Relaxed structures from a DFT study of TiCl4 adsorbed on bare InP(110)

They can include metastable forms and reference structures, such as a clean host or a free molecule. Learned potentials proposed many of the starting structures, and made any amorphous part.

A slab (Cl4In30P30Ti), relaxed in r2SCAN+rVV10 with the first 24 atoms held:
65
Lattice="12.4857 0 0 0 11.7716 0 0 0 30" pbc="T T F"
P 2.082 1.655 5
P 6.243 1.657 5.001
P 10.404 1.655 5
P 2.081 7.543 5.002
P 6.243 7.545 5.001
P 10.405 7.543 5.002
In 0 0.414 5.651
In 4.163 0.413 5.651
In 8.323 0.413 5.651
In 0 6.3 5.651
In 4.162 6.301 5.651
In 8.323 6.301 5.651
In 2.083 2.927 7.23
In 6.243 2.928 7.231
In 10.403 2.927 7.23
In 2.08 8.813 7.234
In 6.243 8.815 7.232
In 10.406 8.813 7.234
P 0 4.403 7.308
P 4.162 4.407 7.311
P 8.323 4.407 7.311
P 0 10.293 7.313
P 4.161 10.292 7.313
P 8.325 10.292 7.313
In 4.17 0.031 9.385
In 8.324 0 9.403
In 12.477 0.03 9.387
P 2.081 1.517 9.385
P 6.254 1.51 9.387
P 10.394 1.51 9.387
In 4.188 5.891 9.389
In 8.323 5.867 9.409
In 12.46 5.888 9.387
P 2.08 7.359 9.37
P 6.256 7.394 9.396
P 10.392 7.392 9.397
P 4.174 4.366 11.444
P 12.473 4.365 11.444
In 2.081 8.953 11.366
P 8.323 4.357 11.481
In 6.238 8.833 11.54
In 10.409 8.833 11.54
P 4.181 10.342 11.461
P 8.324 10.302 11.497
P 12.466 10.341 11.464
In 10.406 2.85 11.595
In 2.081 2.882 11.575
In 6.241 2.85 11.595
In 4.363 6.206 13.115
In 12.285 6.206 13.115
In 8.323 6.27 13.104
In 8.323 0.404 13.21
In 0.068 0.291 13.35
In 4.093 0.29 13.347
P 2.08 7.346 13.421
P 6.216 1.607 13.821
P 10.431 1.607 13.822
P 2.081 1.723 13.798
P 6.294 7.58 13.805
P 10.353 7.58 13.804
Cl 0.434 10.195 15.229
Cl 3.732 10.185 15.211
Ti 2.078 8.47 15.54
Cl 0.456 7.323 16.559
Cl 3.691 7.336 16.584

A slab (Cl4In30P30Ti), relaxed in r2SCAN+rVV10 with the first 24 atoms held:
65
Lattice="12.4857 0 0 0 11.7716 0 0 0 30" pbc="T T F"
P 2.082 1.655 5
P 6.243 1.657 5.001
P 10.404 1.655 5
P 2.081 7.543 5.002
P 6.243 7.545 5.001
P 10.405 7.543 5.002
In 0 0.414 5.651
In 4.163 0.413 5.651
In 8.323 0.413 5.651
In 0 6.3 5.651
In 4.162 6.301 5.651
In 8.323 6.301 5.651
In 2.083 2.927 7.23
In 6.243 2.928 7.231
In 10.403 2.927 7.23
In 2.08 8.813 7.234
In 6.243 8.815 7.232
In 10.406 8.813 7.234
P 0 4.403 7.308
P 4.162 4.407 7.311
P 8.323 4.407 7.311
P 0 10.293 7.313
P 4.161 10.292 7.313
P 8.325 10.292 7.313
In 0.009 0.032 9.385
In 4.162 0 9.403
In 8.316 0.03 9.387
P 2.093 1.511 9.387
P 6.232 1.51 9.387
P 10.404 1.517 9.385
In 0.026 5.888 9.386
In 4.162 5.867 9.409
In 8.298 5.891 9.389
P 2.093 7.392 9.397
P 6.23 7.393 9.396
P 10.405 7.359 9.37
P 0.012 4.365 11.443
P 8.312 4.367 11.445
In 10.407 8.954 11.365
P 4.162 4.357 11.481
In 2.076 8.833 11.54
In 6.247 8.833 11.539
P 0.021 10.343 11.461
P 4.162 10.302 11.497
P 8.305 10.341 11.465
In 2.079 2.85 11.595
In 6.245 2.85 11.596
In 10.404 2.882 11.576
In 0.202 6.205 13.113
In 8.125 6.207 13.117
In 4.162 6.27 13.104
In 4.162 0.404 13.21
In 12.417 0.29 13.349
In 8.393 0.29 13.35
P 10.407 7.347 13.42
P 2.054 1.607 13.822
P 6.27 1.607 13.822
P 10.405 1.723 13.799
P 2.132 7.579 13.805
P 6.191 7.58 13.803
Cl 8.761 10.199 15.236
Cl 12.059 10.183 15.207
Ti 10.399 8.47 15.54
Cl 8.774 7.314 16.547
Cl 12.009 7.342 16.595

A slab (Cl4In30P30Ti), relaxed in r2SCAN+rVV10 with the first 24 atoms held:
65
Lattice="12.4857 0 0 0 11.7716 0 0 0 30" pbc="T T F"
P 2.082 1.655 5
P 6.243 1.657 5.001
P 10.404 1.655 5
P 2.081 7.543 5.002
P 6.243 7.545 5.001
P 10.405 7.543 5.002
In 0 0.414 5.651
In 4.163 0.413 5.651
In 8.323 0.413 5.651
In 0 6.3 5.651
In 4.162 6.301 5.651
In 8.323 6.301 5.651
In 2.083 2.927 7.23
In 6.243 2.928 7.231
In 10.403 2.927 7.23
In 2.08 8.813 7.234
In 6.243 8.815 7.232
In 10.406 8.813 7.234
P 0 4.403 7.308
P 4.162 4.407 7.311
P 8.323 4.407 7.311
P 0 10.293 7.313
P 4.161 10.292 7.313
P 8.325 10.292 7.313
In 4.146 -0.001 9.406
In 8.339 -0.001 9.406
P 2.077 1.5 9.383
P 6.243 1.485 9.373
P 10.408 1.5 9.383
In 0 5.881 9.391
In 4.152 5.914 9.383
In 8.332 5.914 9.383
P 2.067 7.393 9.383
P 6.242 7.4 9.402
P 10.418 7.393 9.383
In 0 11.766 9.402
In 6.243 3.085 11.361
In 2.068 2.893 11.548
In 10.417 2.893 11.548
P 0 4.396 11.462
P 4.116 4.431 11.471
P 8.369 4.431 11.471
P 0 10.29 11.49
P 4.157 10.26 11.455
P 8.328 10.259 11.455
In 2.071 8.789 11.552
In 6.242 8.789 11.593
In 10.414 8.789 11.552
In 0 6.282 13.134
In -0.001 0.423 13.151
In 4.159 6.305 13.166
In 8.326 6.306 13.166
In 3.979 0.172 13.314
In 8.504 0.173 13.312
P 6.242 1.504 13.395
P 2.055 1.691 13.795
P 10.429 1.691 13.795
P 2.069 7.54 13.792
P 6.243 7.527 13.825
P 10.416 7.54 13.792
Cl 4.628 10.806 15.504
Cl 7.855 10.805 15.502
Ti 6.243 0.923 15.639
Cl 4.599 2.127 16.511
Cl 7.887 2.127 16.51

A slab (Cl4In30P30Ti), relaxed in r2SCAN+rVV10 with the first 24 atoms held:
65
Lattice="12.4857 0 0 0 11.7716 0 0 0 30" pbc="T T F"
P 2.082 1.655 5
P 6.243 1.657 5.001
P 10.404 1.655 5
P 2.081 7.543 5.002
P 6.243 7.545 5.001
P 10.405 7.543 5.002
In 0 0.414 5.651
In 4.163 0.413 5.651
In 8.323 0.413 5.651
In 0 6.3 5.651
In 4.162 6.301 5.651
In 8.323 6.301 5.651
In 2.083 2.927 7.23
In 6.243 2.928 7.231
In 10.403 2.927 7.23
In 2.08 8.813 7.234
In 6.243 8.815 7.232
In 10.406 8.813 7.234
P 0 4.403 7.308
P 4.162 4.407 7.311
P 8.323 4.407 7.311
P 0 10.293 7.313
P 4.161 10.292 7.313
P 8.325 10.292 7.313
In 0.001 0.032 9.375
In 4.162 0.012 9.398
In 8.323 0.031 9.375
P 2.082 1.516 9.39
P 6.242 1.516 9.39
P 10.405 1.527 9.398
In 0.008 5.882 9.396
In 4.162 5.881 9.394
In 8.315 5.885 9.398
P 2.085 7.385 9.393
P 6.238 7.387 9.392
P 10.406 7.374 9.385
P 4.162 4.348 11.445
P 0.017 10.316 11.429
P 8.308 10.315 11.429
P 8.336 4.407 11.492
P 12.473 4.406 11.491
In 2.081 8.819 11.538
In 6.243 8.82 11.538
In 10.405 8.889 11.456
P 4.162 10.296 11.481
In 2.06 2.892 11.579
In 6.265 2.891 11.579
In 10.405 2.89 11.601
In 4.162 6.234 13.083
In 0.084 6.294 13.147
In 8.24 6.295 13.148
In 8.339 0.311 13.245
In 12.471 0.312 13.245
In 4.162 0.411 13.165
P 10.405 7.527 13.659
P 2.067 1.628 13.802
P 6.258 1.627 13.802
P 10.405 1.627 13.81
P 2.14 7.539 13.78
P 6.184 7.54 13.78
Cl 8.405 9.881 15.055
Cl 12.408 9.883 15.054
Ti 10.408 9.138 15.841
Cl 10.415 7.286 17.01
Cl 10.407 10.6 17.51
